Relaxed structures: amorphous SiO2/HfO2 with an oxide layer of 50% Ho and 50% In

Each slab has the added oxide between SiO2 below and HfO2 above. Learned potentials melted, quenched and relaxed it. DFT then relaxed only its middle, for up to 12 steps.

A slab (Hf24Ho4In4O108Si24), relaxed in r2SCAN:
164
Lattice="10.5 0 0 0 10.5 0 0 0 30" pbc="T T F"
O 4.485 0.013 5.232
O 4.401 7.62 5.294
O 4.502 2.638 5.778
Si 3.951 9.093 5.831
O 2.312 8.982 5.872
O 3.802 5.15 5.974
Si 5.057 1.201 6.229
O 6.688 1.162 6.394
O 2.048 3.235 6.606
Si 3.596 3.694 6.622
Si 4.222 6.594 6.575
O 0.42 6.954 7.009
Si 1.615 8.083 7.081
O 10.227 4.294 7.231
O 8.996 0.065 7.281
O 5.656 6.439 7.317
O 4.698 9.013 7.294
O 8.428 6.353 7.507
O 2.917 7.122 7.49
Si 7.608 0.792 7.71
O 4.47 0.941 7.746
Si 0.862 3.185 7.706
Si 9.959 5.845 7.748
O 0.477 1.61 7.889
O 0.916 9.347 7.882
Si 10.395 0.1 8.143
O 4.059 3.789 8.17
Si 6.963 6.134 8.21
Si 5.059 10.08 8.442
O 6.933 4.547 8.5
O 8.03 2.126 8.581
O 6.671 10.283 8.609
O 1.39 3.783 9.133
O 10.301 5.892 9.326
Si 7.122 3.211 9.366
O 6.892 6.975 9.58
O 5.713 2.487 9.652
Si 4.329 3.363 9.73
O 9.924 10.395 9.659
O 4.621 9.498 9.863
Si 0.948 5.026 10.055
O 3.148 2.337 10.254
O 2.192 6.012 10.378
O 7.816 3.469 10.835
In 5.781 8.13 10.787
O 4.579 4.453 10.881
Si 9.495 10.265 11.17
O 2.7 0.002 11.302
O 0.291 4.45 11.414
O 8.512 8.979 11.432
O 9.003 1.223 11.644
Si 3.017 1.561 11.635
Si 2.765 6.637 11.747
O 4.335 7.029 11.894
Si 8.18 2.525 12.094
O 8.996 6.272 12.137
O 1.913 7.969 12.062
O 0.264 9.933 12.066
Si 1.794 9.542 12.225
O 4.395 1.875 12.444
Si 9.848 4.976 12.601
Si 8.452 7.757 12.558
O 1.863 2.018 12.746
O 6.826 7.611 12.698
O 5.582 10.01 12.781
O 6.957 1.867 12.904
O 2.593 5.494 12.899
Ho 4.901 5.006 12.966
O 9.029 3.587 13.083
Si 5.574 1.075 13.211
O 2.097 10.071 13.73
O 0.295 5.428 13.842
O 9.251 8.219 13.892
Si 1.469 1.08 14.034
O 6.342 4.137 14.294
Hf 5.728 8.617 14.269
O 10.409 1.163 14.425
Si 1.937 5.066 14.476
O 3.497 4.364 14.692
O 5.241 1.193 14.791
O 5.465 6.621 14.859
O 8.61 5.944 15.248
O 1.994 6.52 15.246
O 7.032 9.541 15.335
In 9.212 9.82 15.324
O 2.368 1.266 15.374
O 4.071 8.829 15.362
Ho 9.625 2.984 15.544
Hf 10.339 7.008 15.515
In 3.881 2.608 15.647
O 1.172 4.012 15.596
O 0.698 8.96 15.563
Hf 6.88 5.22 15.768
In 3.873 6.809 16.302
Hf 2.399 9.69 16.258
O 8.682 1.014 16.453
Ho 6.415 0.79 16.704
O 7.978 3.817 16.837
O 9.248 8.238 16.909
O 5.451 2.764 17.029
O 0.155 6.068 17.273
O 5.533 5.565 17.393
O 2.594 8.16 17.541
O 10.298 2.946 17.603
O 4.241 0.121 17.745
O 1.448 0.329 17.694
O 2.907 2.899 17.671
O 2.954 5.451 17.785
Hf 1.168 4.358 17.892
Ho 9.821 0.713 18.345
Hf 4.607 4.003 18.373
O 6.917 0.094 18.649
O 7.906 6.199 18.637
O 4.955 7.833 18.618
Hf 9.682 7.353 18.678
Hf 2.89 1.177 18.816
Hf 8.428 4.019 18.768
Hf 2.938 7.102 19.218
O 6.517 4.031 19.507
O 9.982 5.077 19.512
O 9.955 9.406 19.493
Hf 5.506 9.613 19.502
Hf 6.132 6.392 19.568
O 1.024 7.101 19.722
O 9.162 2.308 19.776
O 1.608 3.632 19.821
O 4.175 5.452 19.929
O 4.235 2.687 20.055
O 1.447 0.92 20.275
O 3.967 0.153 20.4
O 6.675 8.249 20.424
O 9.199 7.455 20.733
O 3.554 7.936 20.92
Hf 0.233 2.419 21.085
Hf 3.002 4.122 21.283
Hf 10.446 5.943 21.455
Hf 10.299 9.297 21.511
Hf 5.683 2.338 21.559
O 6.396 6.048 21.575
O 6.5 0.318 21.656
O 1.955 5.688 21.801
Hf 2.859 0.597 22.036
O 10.049 4.022 22.082
Hf 7.721 7.641 22.117
O 10.007 0.854 22.178
O 2.107 2.526 22.208
O 4.74 4.149 22.31
O 1.573 9.652 22.339
O 7.528 2.729 22.374
O 0.487 7.563 22.587
Hf 2.578 7.721 22.591
O 8.663 9.32 22.735
O 8.784 6.062 22.823
O 4.575 1.34 22.86
Hf 8.297 0.978 23.294
Hf 5.382 5.862 23.333
O 3.695 9.454 23.291
Hf 5.615 9.905 23.273
O 6.18 7.933 23.443
Hf 8.421 4.105 23.508
O 3.628 6.594 23.835
O 6.767 4.864 24.307
O 9.019 2.449 24.413
O 6.855 0.286 24.464

A slab (Hf24Ho4In4O108Si24), relaxed in r2SCAN:
164
Lattice="10.5 0 0 0 10.5 0 0 0 29" pbc="T T F"
O 5.09 1.649 5.283
O 2.459 2.173 5.299
O 3.092 10.142 5.266
O 7.808 2.2 5.548
O 2.63 7.328 5.573
Si 3.602 1.123 5.769
O 6.095 4.151 5.81
O 10.441 2.784 5.863
O 9.418 0.23 6.027
Si 6.279 2.517 6
O 2.141 4.635 5.957
O 0.182 6.115 6.019
Si 3.26 8.761 6.116
Si 1.507 3.139 6.196
Si 9.194 1.832 6.325
Si 1.749 6.162 6.349
O 4.846 8.746 6.34
O 8.343 5.433 6.456
O 9.32 8.074 6.583
Si 6.777 5.261 6.8
O 6.265 6.781 6.755
O 7.219 9.412 6.878
Si 9.443 6.507 6.955
Si 8.832 9.543 6.979
Si 6.088 8.315 7.246
O 3.617 1.126 7.399
O 6.202 2.205 7.599
O 2.619 8.9 7.594
O 1.699 2.822 7.79
O 8.988 1.961 7.95
O 1.749 6.509 7.956
O 6.53 4.688 8.3
Si 3.077 2.262 8.427
O 4.138 3.494 8.527
O 9.324 9.931 8.478
O 9.465 6.393 8.586
Si 5.746 3.326 8.677
Si 2.61 7.685 8.668
O 5.972 8.357 8.879
O 3.969 6.852 8.982
Si 9.174 0.888 9.205
Si 5.159 7.407 9.899
O 2.76 1.942 9.991
O 1.965 8.234 10.022
O 7.822 0.592 10.107
O 6.271 2.907 10.118
Si 9.849 6.017 10.12
O 10.306 1.418 10.186
O 0.382 4.827 10.234
O 6.082 6.273 10.554
O 10.215 7.378 10.933
O 8.51 5.508 10.959
O 4.455 8.093 11.151
O 3.603 0.029 11.448
Ho 0.556 3.054 11.351
Si 1.131 8.021 11.411
Si 3.327 1.572 11.454
Si 7.436 0.241 11.624
Si 6.221 2.841 11.697
Si 7.136 5.838 11.663
O 6.049 9.947 11.758
O 4.648 2.463 11.983
Si 4.572 9.393 12.059
O 1.015 9.381 12.223
O 7.161 1.721 12.318
O 6.556 4.352 12.266
O 1.88 6.86 12.311
O 8.452 9.866 12.508
O 2.311 2.134 12.565
O 9.89 2.216 12.937
O 7.125 6.615 13.111
In 10.333 0.199 13.199
O 0.748 4.589 13.296
Si 1.839 5.766 13.485
O 4.163 9.043 13.55
O 3.357 5.049 13.714
In 3.817 2.883 14.034
In 7.865 8.63 14.318
Hf 6.59 4.908 14.416
O 5.928 3.004 14.467
Ho 10.077 3.313 14.759
O 9.693 9.456 14.782
O 6.328 9.995 14.795
O 1.704 6.474 14.981
O 0.736 1.417 15.149
O 8.324 4.842 15.217
O 4.209 1.078 15.297
O 8.512 1.879 15.461
Hf 4.413 9.423 15.469
Hf 6.687 1.305 15.676
O 2.738 3.414 15.777
O 5.411 5.376 15.823
Hf 3.437 5.455 15.85
O 3.887 7.565 16.008
O 2.46 9.789 16.074
O 7.552 7.636 16.233
Hf 2.372 1.398 16.302
Ho 9.746 0.173 16.531
Hf 1.908 7.879 16.689
O 7.606 10.459 16.995
Hf 8.37 5.869 17.123
O 10.08 4.966 17.241
O 0.145 8.599 17.302
O 6.141 2.191 17.476
O 2.362 5.805 17.456
O 0.879 1.115 17.707
O 5.028 9.787 17.663
O 7.118 4.679 18.049
O 3.339 1.863 18.14
Hf 7.189 8.756 18.091
Si 7.022 3.165 18.505
O 2.528 8.161 18.549
O 8.633 7.248 18.602
O 8.497 2.549 18.758
Ho 0.977 4.854 18.812
Hf 5.031 1.124 19.049
O 5.841 7.574 19.017
O 8.786 9.664 19.108
Hf 10.329 8.312 19.28
Hf 4.22 8.638 19.333
Hf 1.86 1.19 19.411
O 6.075 2.827 19.816
O 6.325 10.255 19.848
O 3.521 10.473 19.818
In 8.528 0.945 19.94
O 1.132 2.97 19.895
O 0.695 6.625 19.894
O 0.747 10.082 19.936
O 4.715 1.341 21.526
O 9.966 1.347 21.514
O 4.711 4.836 21.527
O 9.961 4.842 21.514
O 4.712 8.332 21.527
O 9.963 8.344 21.516
O 1.995 1.341 21.709
O 7.244 1.339 21.719
O 1.991 4.845 21.712
O 7.238 4.836 21.727
O 1.993 8.344 21.712
O 7.241 8.338 21.722
Hf 0.877 3.092 21.993
Hf 6.127 3.087 22.014
Hf 0.876 6.593 21.995
Hf 6.127 6.588 22.014
Hf 0.878 10.093 21.995
Hf 6.13 10.088 22.009
Hf 3.461 1.339 23.106
Hf 8.719 1.34 23.105
Hf 3.46 4.841 23.108
Hf 8.718 4.838 23.106
Hf 3.46 8.34 23.108
Hf 8.717 8.339 23.105
O 2.314 3.092 23.522
O 4.756 3.087 23.486
O 7.571 3.086 23.539
O 10.014 3.093 23.471
O 2.314 6.594 23.527
O 4.757 6.585 23.486
O 7.572 6.591 23.536
O 10.013 6.591 23.472
O 2.313 10.091 23.53
O 4.756 10.089 23.477
O 7.57 10.091 23.536
O 10.012 10.095 23.47

A slab (Hf24Ho4In4O108Si24), relaxed in r2SCAN:
164
Lattice="10.5 0 0 0 10.5 0 0 0 29" pbc="T T F"
O 4.387 8.602 5.204
O 2.157 7.042 5.344
O 7.006 9.18 5.37
O 1.742 9.541 5.423
O 4.971 0.527 5.615
O 9.665 8.575 5.632
Si 2.89 8.423 5.78
Si 5.517 9.542 5.921
O 10.315 5.756 6.024
O 5.868 2.868 6.059
O 2.182 4.626 6.084
O 7.888 6.806 6.128
O 10.125 0.453 6.152
O 8.047 4.34 6.229
Si 8.16 8.385 6.203
Si 0.329 9.527 6.242
Si 1.388 6 6.322
O 3.144 2.26 6.367
Si 4.702 1.822 6.526
O 0.4 2.81 6.543
Si 8.85 5.644 6.693
Si 1.938 3.24 6.847
Si 7.188 3.207 6.951
Si 9.874 1.693 7.124
O 8.286 2.009 7.106
O 3.113 8.473 7.397
O 5.635 9.435 7.534
O 8.072 8.752 7.797
O 0.643 9.047 7.78
O 1.496 6.551 7.853
O 4.987 1.571 8.118
O 8.966 5.626 8.316
Si 1.843 8.073 8.321
O 1.97 3.516 8.432
O 6.578 3.609 8.42
O 10.328 1.296 8.609
Si 6.776 9.222 8.661
Si 5.45 2.693 9.194
O 7.148 0.004 9.573
O 4.126 3.466 9.64
Si 2.606 2.933 9.778
Si 9.397 6.01 9.825
O 9.939 7.53 9.79
O 6.502 8.021 9.751
O 2.149 8.508 9.794
O 2.112 1.363 9.891
Si 0.498 0.995 10.054
O 10.402 10.027 10.389
O 5.808 1.958 10.569
O 10.454 5.142 10.717
O 8.035 6.029 10.77
Si 6.873 0.822 10.968
O 2.368 6.336 11.024
Si 10.025 8.614 11.004
O 2.076 3.693 11.074
Si 7.236 7.435 11.06
Si 2.247 7.941 11.301
O 8.108 1.738 11.449
O 0.115 1.811 11.393
Si 1.432 5.095 11.452
O 8.453 8.484 11.611
O 3.47 8.671 11.948
O 0.74 8.163 11.983
O 6.339 10.371 12.163
O 6.21 7.165 12.264
Si 9.396 1.656 12.475
O 5.75 4.563 12.807
O 1.482 5.13 13.074
O 9.251 0.214 13.197
In 4.265 10.008 13.192
Si 5.536 6.089 13.343
O 9.437 2.917 13.466
Ho 8.006 4.53 13.48
O 3.942 6.359 13.528
Hf 7.72 9.478 13.713
O 3.936 1.436 13.962
Si 2.696 5.469 14.104
In 5.118 3.061 14.337
O 8.563 7.897 14.441
O 5.739 9.179 14.398
O 6.478 6.128 14.648
O 7.092 3.031 14.676
O 2.737 9.514 14.651
O 3.314 4.171 14.894
O 1.984 6.338 15.27
O 8.849 5.114 15.374
O 7.762 10.26 15.547
Ho 2.8 0.949 15.808
Hf 7.97 6.797 16.039
O 0.519 1.025 16.114
Hf 2.455 8.187 16.099
Ho 8.751 3.058 16.174
Hf 5.827 9.691 16.36
O 5.457 1.238 16.506
Hf 9.507 10.209 16.704
O 6.285 7.783 16.885
O 0.816 8.761 16.866
Ho 2.327 4.838 16.98
O 3.737 9.639 17.018
O 8.852 8.362 17.307
O 2.635 2.532 17.37
O 8.546 1.302 17.533
O 0.186 3.748 17.519
O 3.275 6.938 17.503
O 7.089 3.368 17.561
O 7.859 6.043 18.044
O 4.221 4.566 18.101
Hf 6.419 1.526 18.216
In 0.604 1.778 18.194
O 6.646 9.972 18.244
O 0.15 6.405 18.427
O 10.446 10.377 18.607
Hf 7.019 7.867 18.831
Hf 0.084 8.339 18.882
O 4.386 1.1 18.976
Hf 3.592 2.975 19.133
Hf 7.108 4.528 19.199
In 3.652 9.716 19.235
Hf 0.183 4.708 19.328
O 2.198 5.101 19.308
Hf 3.86 6.355 19.296
O 5.838 6.065 19.542
O 5.671 3.026 19.725
O 8.912 3.678 19.747
O 2.058 8.312 19.688
O 5.068 8.271 19.674
O 1.651 2.699 19.802
O 8.798 8.137 19.824
O 0.141 4.417 21.423
O 3.642 4.418 21.425
O 7.144 4.415 21.424
O 0.15 9.669 21.419
O 3.649 9.664 21.42
O 7.143 9.667 21.422
O 0.142 1.892 21.617
O 3.645 1.89 21.61
O 7.14 1.889 21.615
O 0.139 7.141 21.618
O 3.643 7.139 21.621
O 7.147 7.137 21.612
Hf 1.893 3.007 21.903
Hf 5.392 3.009 21.905
Hf 8.891 3.007 21.905
Hf 1.892 8.255 21.903
Hf 5.396 8.255 21.904
Hf 8.892 8.257 21.903
Hf 0.144 0.42 23.003
Hf 3.645 0.419 23.002
Hf 7.142 0.422 23.006
Hf 0.138 5.67 23.009
Hf 3.64 5.669 23.01
Hf 7.143 5.671 23.007
O 1.897 1.565 23.427
O 5.39 1.57 23.433
O 8.891 1.57 23.432
O 1.89 4.373 23.379
O 5.389 4.377 23.38
O 8.89 4.377 23.379
O 1.886 6.816 23.433
O 5.395 6.818 23.431
O 8.889 6.821 23.438
O 1.897 9.624 23.374
O 5.396 9.627 23.377
O 8.897 9.63 23.371

A slab (Hf24Ho4In4O108Si24), relaxed in r2SCAN:
164
Lattice="10.5 0 0 0 10.5 0 0 0 29" pbc="T T F"
O 1.002 2.716 5.206
O 2.278 7.878 5.228
O 2.104 0.169 5.269
O 9.487 4.816 5.323
O 1.642 5.239 5.335
O 3.65 2.209 5.471
O 10.461 9.365 5.531
Si 0.465 4.179 5.748
Si 2.14 1.703 5.821
Si 1.547 9.244 5.81
O 4.192 6.049 5.913
Si 2.596 6.413 5.933
O 9.032 7.354 5.914
O 7.857 9.764 5.877
O 6.905 5.936 5.971
O 5.622 3.816 6.07
O 6.033 1.217 6.243
Si 8.516 5.862 6.184
Si 9.152 8.893 6.342
Si 4.952 2.414 6.419
Si 5.515 5.344 6.586
Si 6.982 0.121 6.945
O 0.287 3.91 7.338
O 1.738 9.137 7.413
O 2.01 1.713 7.457
O 2.138 6.531 7.488
O 8.753 5.523 7.748
O 6.092 9.52 7.775
O 8.085 0.843 7.929
O 4.447 2.524 7.969
O 9.304 9.105 7.978
O 5.449 5.414 8.222
O 3.814 0.083 8.337
Si 2.284 7.912 8.31
Si 9.769 4.477 8.439
Si 3.244 1.565 8.499
O 3.886 8.082 8.559
Si 4.805 9.402 8.746
Si 8.803 10.226 8.993
O 0.06 5.62 9.352
O 9.031 3.497 9.486
O 1.57 8.2 9.708
Si 5.664 5.581 9.837
O 10.161 10.314 9.918
O 2.717 1.694 10.001
O 7.746 9.645 10.047
O 6.612 4.3 10.291
O 5.139 9.557 10.318
O 6.42 6.883 10.417
O 4.202 5.463 10.571
Si 0.575 9.119 10.588
Si 8.131 4.065 10.745
Si 10.297 6.132 10.863
Si 6.531 9.916 11.064
O 10.236 7.786 11.204
O 6.534 1.002 11.346
O 8.785 5.522 11.263
Si 2.226 1.226 11.47
O 1.539 10.14 11.514
O 0.901 5.302 11.668
O 1.379 2.523 11.948
O 8.196 2.975 11.925
Si 3.852 5.816 12.138
O 3.484 0.858 12.425
In 7.014 6.894 12.428
O 3.239 7.276 12.405
O 6.599 9.052 12.43
Si 7.108 1.932 12.545
Si 1.45 4.06 12.574
O 3.026 4.52 12.76
O 5.268 5.777 12.974
O 5.831 2.767 13.098
Ho 3.502 9.253 13.164
O 7.739 0.965 13.671
O 0.597 4.093 13.895
O 7.712 5.485 14.023
In 4.247 1.731 14.204
In 5.884 4.402 14.461
O 7.418 7.908 14.487
O 2.123 9.623 14.706
Hf 7.04 9.893 14.681
O 5.046 10.219 14.65
O 2.344 2.261 14.82
Si 7.481 6.498 15.33
O 1.114 6.253 15.461
O 5.182 2.863 15.649
Hf 1.345 4.252 15.724
O 5.998 6.016 15.846
Hf 1.337 0.888 15.916
Hf 1.278 8.109 15.944
O 10.497 9.757 16.021
O 0.136 2.603 16.168
O 8.624 6.499 16.443
O 7.866 10.005 16.405
O 3.125 4.365 16.663
O 2.991 8.041 16.842
O 2.931 0.962 17.134
Hf 4.297 2.782 17.527
Ho 4.282 6.226 17.52
O 0.463 4.605 17.694
Ho 4.293 9.7 17.687
O 0.163 7.902 17.813
O 5.601 7.978 17.774
Hf 9.396 9.958 17.817
O 0.412 0.875 17.866
O 5.472 1.092 17.907
O 5.441 4.362 18
Hf 9.867 2.739 18.084
Hf 9.541 6.054 18.179
O 8.463 1.325 18.428
O 8.463 4.171 18.409
O 3.014 2.875 19.118
O 2.716 6.364 19.081
O 7.95 9.43 19.133
O 2.827 9.47 19.233
O 7.945 6.449 19.292
Hf 6.75 0.845 19.409
Ho 1.881 0.936 19.442
In 1.808 4.543 19.483
Hf 6.74 4.605 19.456
Hf 1.494 8.005 19.474
Hf 6.612 7.973 19.463
O 0.318 2.777 19.846
O 6.043 2.709 19.95
O 0.195 6.249 19.924
O 5.486 6.204 19.924
O 0.228 9.655 19.885
O 5.5 9.745 19.907
O 1.466 0.977 21.577
O 6.713 0.973 21.565
O 1.469 4.474 21.584
O 6.716 4.48 21.568
O 1.466 7.97 21.577
O 6.714 7.971 21.572
O 4.186 0.965 21.765
O 9.441 0.975 21.767
O 4.191 4.468 21.774
O 9.442 4.472 21.771
O 4.189 7.966 21.771
O 9.441 7.973 21.765
Hf 5.302 2.717 22.049
Hf 0.059 2.724 22.066
Hf 0.06 6.223 22.062
Hf 5.308 6.218 22.059
Hf 0.057 9.722 22.057
Hf 5.303 9.718 22.054
Hf 2.722 0.965 23.162
Hf 7.969 0.972 23.151
Hf 2.725 4.465 23.167
Hf 7.969 4.472 23.154
Hf 2.722 7.964 23.162
Hf 7.972 7.972 23.154
O 1.43 2.717 23.54
O 6.677 2.724 23.517
O 1.43 6.224 23.539
O 6.679 6.223 23.533
O 1.43 9.722 23.528
O 6.678 9.728 23.523
O 3.873 2.712 23.584
O 9.117 2.721 23.586
O 3.873 6.214 23.589
O 9.119 6.224 23.58
O 3.873 9.714 23.587
O 9.119 9.722 23.58

A slab (Hf24Ho4In4O108Si24), relaxed in r2SCAN:
164
Lattice="10.5 0 0 0 10.5 0 0 0 29" pbc="T T F"
O 3.56 4.599 5.24
O 1.228 3.155 5.443
O 6.222 5.467 5.494
O 5.62 2.829 5.567
O 1.014 5.761 5.593
O 0.452 0.403 5.838
Si 5.069 4.354 5.887
Si 2.032 4.522 5.892
O 8.871 6.285 5.908
O 6.392 0.08 5.951
O 6.923 8.059 6.016
O 0.21 8.219 6.098
Si 7.275 6.494 6.249
Si 0.953 1.858 6.404
Si 10.4 6.647 6.394
Si 6.131 1.59 6.519
Si 7.186 9.444 6.83
Si 10.399 9.663 6.771
O 8.786 9.761 6.941
O 2.431 1.623 7.014
O 7.603 1.926 7.078
O 10.278 2.245 7.458
O 4.848 4.446 7.494
O 2.263 4.556 7.504
O 5.017 1.381 7.672
O 8.531 4.134 7.833
O 7.056 6.276 7.841
Si 8.781 2.547 7.965
O 0.083 6.417 8.005
Si 3.51 1.493 8.206
O 0.661 9.747 8.216
O 6.623 9.384 8.365
Si 3.548 4.322 8.463
Si 7.683 5.137 8.772
O 3.064 0.186 9.015
O 3.448 2.837 9.11
Si 1.449 10.482 9.443
O 8.936 2.245 9.498
Si 10.379 5.729 9.472
O 3.56 5.341 9.689
O 8.944 8.633 9.702
O 0.969 1.496 9.825
O 0.344 4.168 9.839
O 6.669 4.501 9.848
O 8.795 5.774 9.78
Si 7.456 9.357 9.827
Si 10.38 2.635 10.232
O 0.489 6.9 10.41
O 7.809 0.284 10.507
Si 10.212 8.308 10.688
O 0.93 9.499 10.691
O 6.449 8.525 10.764
Si 3.922 5.28 11.293
O 7.043 2.57 11.533
Si 6.531 4.102 11.459
O 4.871 6.582 11.524
Si 8.231 1.494 11.555
O 9.706 2.311 11.656
O 4.918 4.04 11.664
Si 5.567 7.953 11.986
O 2.631 5.177 12.198
O 9.696 8.268 12.211
O 4.286 8.884 12.406
O 7.204 5.012 12.625
O 8.245 0.784 13.001
O 6.475 7.842 13.302
Ho 0.616 9.484 13.398
Ho 8.432 6.746 13.463
O 0.542 1.042 13.554
O 2.14 7.603 13.647
Si 3.467 8.5 13.761
O 2.83 2.372 14.031
Ho 1.936 5.38 14.14
O 2.777 9.948 14.136
O 10.217 5.877 14.322
In 4.3 1.051 14.418
O 5.778 2.458 14.375
Si 1.347 2.002 14.551
O 6.088 10.369 14.625
Hf 7.486 1.377 14.661
O 8.414 8.714 14.791
O 0.796 3.506 14.88
Ho 6.028 4.516 15.018
O 4.419 8.104 15.015
O 7.941 3.286 15.223
O 7.234 6.415 15.376
Hf 6.362 8.536 15.422
O 3.819 5.39 15.542
In 9.605 4.368 15.648
O 0.332 9.185 15.575
O 1.271 1.185 15.988
Si 9.276 9.303 16.023
O 8.69 0.381 16.124
In 2.285 9.656 16.271
O 3.968 0.404 16.368
Hf 4.238 6.304 17.246
O 5.97 4.856 17.265
O 8.984 8.348 17.315
O 5.868 7.574 17.383
O 2.852 7.885 17.394
O 6.582 9.944 17.357
O 9.406 5.275 17.451
O 9.524 2.617 17.648
In 7.665 6.336 17.607
O 6.032 2.097 17.794
O 2.568 2.605 17.832
Hf 0.739 1.522 17.91
Hf 7.877 0.985 18.125
Hf 4.154 1.257 18.124
O 2.094 10.464 18.31
O 9.882 0.118 18.452
O 3.918 5.102 18.78
Hf 6.081 3.737 19.095
Hf 6.083 8.928 19.105
Hf 9.506 4.032 19.169
Hf 2.415 3.932 19.346
O 0.789 4.979 19.256
O 7.67 4.966 19.334
Hf 2.705 8.773 19.263
Hf 9.43 8.877 19.283
O 4.426 10.161 19.274
O 7.773 2.468 19.639
O 7.768 7.649 19.587
O 7.696 10.189 19.607
O 0.758 2.449 19.732
O 4.325 2.619 19.742
O 4.369 7.668 19.688
O 0.788 8.086 19.659
O 2.533 3.659 21.357
O 6.036 3.662 21.354
O 9.527 3.665 21.358
O 2.549 8.908 21.35
O 6.042 8.911 21.35
O 9.535 8.913 21.357
O 2.538 1.133 21.546
O 6.042 1.136 21.545
O 9.54 1.135 21.549
O 2.541 6.381 21.55
O 6.041 6.383 21.553
O 9.541 6.387 21.56
Hf 0.789 2.249 21.84
Hf 4.29 2.25 21.835
Hf 7.789 2.254 21.837
Hf 0.794 7.496 21.84
Hf 4.293 7.499 21.837
Hf 7.79 7.502 21.842
Hf 2.539 4.913 22.943
Hf 6.038 4.913 22.942
Hf 9.537 4.914 22.947
Hf 2.543 10.161 22.935
Hf 6.042 10.164 22.935
Hf 9.541 10.165 22.94
O 0.783 3.617 23.313
O 4.288 3.619 23.31
O 7.782 3.621 23.315
O 0.798 8.867 23.307
O 4.297 8.87 23.308
O 7.787 8.872 23.314
O 0.791 0.808 23.366
O 4.29 0.812 23.36
O 7.793 0.815 23.363
O 0.793 6.059 23.372
O 4.287 6.062 23.368
O 7.788 6.064 23.372

A slab (Hf24Ho4In4O108Si24), relaxed in r2SCAN:
164
Lattice="10.5 0 0 0 10.5 0 0 0 29" pbc="T T F"
O 8.038 7.598 5.174
O 9.515 9.741 5.196
O 1.297 8.131 5.259
O 1.598 0.231 5.424
O 1.614 5.299 5.377
O 8.597 4.931 5.559
O 2.584 2.646 5.673
O 6.602 9.758 5.653
Si 8.099 9.102 5.803
Si 0.568 9.525 5.757
O 4.185 0.449 6.134
Si 8.619 6.443 6.138
Si 1.216 6.733 6.1
O 0.085 3.268 6.171
Si 1.607 3.85 6.181
Si 2.69 1.112 6.256
O 10.165 6.702 6.539
Si 9.147 3.828 6.635
O 7.977 2.748 6.801
Si 5.559 10.349 6.792
O 2.138 6.81 7.435
O 8.351 9.051 7.415
O 0.426 9.484 7.383
O 6.371 1.012 7.539
O 7.773 6.522 7.51
O 2.039 4.202 7.7
O 2.243 1.185 7.826
O 9.152 0.88 8.001
Si 7.746 1.691 7.996
O 5.19 9.317 8.024
O 9.245 4.48 8.143
Si 9.56 9.828 8.171
Si 2.451 5.575 8.448
Si 8.066 5.465 8.691
O 4.051 5.562 8.693
O 6.657 4.666 8.77
O 4.166 2.999 8.992
Si 3.157 1.697 9.145
Si 5.065 4.416 9.325
O 7.526 2.129 9.547
O 4.157 0.525 9.564
Si 5.109 9.759 9.586
O 9.71 9.363 9.668
O 1.65 5.558 9.859
O 8.385 6.289 10.056
O 6.5 10.295 10.273
O 2.106 1.618 10.409
O 4.512 8.576 10.504
Si 7.22 1.151 10.806
O 5.274 4.526 10.884
Si 9.537 9.778 11.202
O 2.185 7.574 11.337
Si 1.479 6.12 11.369
O 8.628 0.612 11.463
Si 8.869 6.857 11.501
Si 1.86 0.681 11.742
O 10.411 6.415 11.706
Si 3.446 8.503 11.738
O 0.466 10.289 11.729
O 8.843 8.458 11.812
O 6.503 2.081 11.912
O 2.98 10.041 12.01
Ho 6.649 4.495 12.471
O 1.722 5.086 12.587
O 9.032 3.541 12.695
O 8.148 6.074 12.685
O 1.558 1.748 12.924
O 4.084 7.788 13.012
In 9.936 1.851 13.339
O 4.393 2.049 13.414
O 4.591 5.063 13.389
Si 5.946 1.798 13.496
Ho 2.949 3.523 13.61
Ho 10.023 5.077 13.797
O 6.526 0.412 13.945
Si 4.541 6.567 13.98
O 6.683 3.132 14.239
O 6.098 6.905 14.258
O 9.463 0.205 14.462
O 0.078 3.045 14.964
O 8.606 8.369 15.057
O 3.567 6.545 15.278
Si 9.802 9.436 15.401
O 8.473 5.393 15.622
O 0.664 5.624 15.715
O 2.769 3.639 15.773
Hf 7.214 7.142 15.799
O 0.729 8.829 15.752
Ho 7.314 0.073 15.858
Hf 7.016 3.745 16.221
O 6.229 1.913 16.447
O 6.121 8.829 16.373
In 1.227 2.313 16.506
O 5.942 5.422 16.471
Hf 2.481 5.554 16.536
O 9.357 9.979 16.917
Hf 9.881 5.226 17.248
O 8.681 3.556 17.394
O 1.475 0.547 17.653
O 1.788 7.197 17.682
O 9.616 7.196 17.746
Hf 0.431 8.807 17.81
O 1.039 4.012 17.863
O 7.038 7.135 18.009
O 7.022 0.123 18.142
O 6.349 3.732 18.316
O 3.587 5.037 18.349
In 5.488 1.719 18.396
Hf 5.758 8.952 18.36
Hf 5.55 5.633 18.454
O 4.338 10.311 18.716
O 3.609 2.307 18.942
O 4.592 7.415 18.939
O 9.199 5.286 19.316
Hf 2.529 0.505 19.367
O 9.256 1.918 19.471
Hf 8.106 3.526 19.495
Hf 2.288 3.774 19.493
Hf 8.395 7.197 19.539
O 9.485 9.022 19.477
Hf 8.341 0.21 19.644
In 2.664 7.203 19.554
O 1.678 9.122 19.701
O 6.917 8.887 20.049
O 6.766 1.907 20.096
O 1.416 2.042 20.1
O 1.555 5.535 20.123
O 6.749 5.588 20.081
O 2.745 0.252 21.685
O 7.996 0.252 21.689
O 2.743 3.752 21.687
O 7.995 3.752 21.691
O 2.746 7.252 21.684
O 7.997 7.251 21.69
O 0.217 0.252 21.878
O 5.467 0.252 21.882
O 0.215 3.753 21.882
O 5.465 3.75 21.881
O 0.216 7.253 21.881
O 5.47 7.251 21.881
Hf 1.331 2.003 22.169
Hf 6.583 2.002 22.174
Hf 1.331 5.504 22.168
Hf 6.582 5.5 22.172
Hf 1.333 9.002 22.166
Hf 6.583 9.002 22.171
Hf 3.995 0.25 23.271
Hf 9.248 0.251 23.273
Hf 3.994 3.75 23.272
Hf 9.245 3.751 23.276
Hf 3.996 7.251 23.269
Hf 9.246 7.252 23.274
O 2.7 2.004 23.644
O 7.952 2.004 23.649
O 2.699 5.506 23.642
O 7.95 5.503 23.648
O 2.701 9.005 23.641
O 7.951 9.004 23.647
O 5.142 2.001 23.699
O 10.393 2 23.695
O 5.14 5.5 23.694
O 10.393 5.502 23.696
O 5.142 9 23.694
O 10.394 9.002 23.694
